Relaxed crystal structures

CaBeF4 (Cmcm), relaxed in r2SCAN0:
{"group": "Cmcm", "cell": {"a": 6.816, "b": 5.996, "c": 6.915}, "sites": [["Ca", "4c", 0, 0.1353, 0.25], ["Be", "4c", 0, 0.6378, 0.25], ["F", "8f", 0, 0.207, 0.5727], ["F", "8g", 0.18, 0.4851, 0.25]]}

LiBF4 (Cmcm), relaxed in r2SCAN0:
{"group": "Cmcm", "cell": {"a": 6.143, "b": 6.775, "c": 5.845}, "sites": [["Li", "4c", 0, 0.0862, 0.25], ["B", "4c", 0, 0.6784, 0.25], ["F", "8f", 0, 0.1968, 0.5584], ["F", "8g", 0.1839, 0.5623, 0.25]]}

MgBeF4 (Cmcm), relaxed in r2SCAN0:
{"group": "Cmcm", "cell": {"a": 6.348, "b": 7.035, "c": 5.957}, "sites": [["Mg", "4c", 0, 0.0614, 0.25], ["Be", "4c", 0, 0.6714, 0.25], ["F", "8f", 0, 0.1802, 0.5494], ["F", "8g", 0.1986, 0.5558, 0.25]]}

LiYF4 (Cmcm), relaxed in r2SCAN0:
{"group": "Cmcm", "cell": {"a": 6.822, "b": 5.921, "c": 7.114}, "sites": [["Y", "4c", 0, 0.1025, 0.25], ["Li", "4c", 0, 0.6108, 0.25], ["F", "8f", 0, 0.202, 0.5492], ["F", "8g", 0.2009, 0.4197, 0.25]]}

KBF4 (Cmcm), relaxed in r2SCAN0:
{"group": "Cmcm", "cell": {"a": 7.379, "b": 6.689, "c": 7.533}, "sites": [["K", "4c", 0, 0.1685, 0.25], ["B", "4c", 0, 0.6672, 0.25], ["F", "8f", 0, 0.2111, 0.6001], ["F", "8g", 0.1532, 0.5461, 0.25]]}
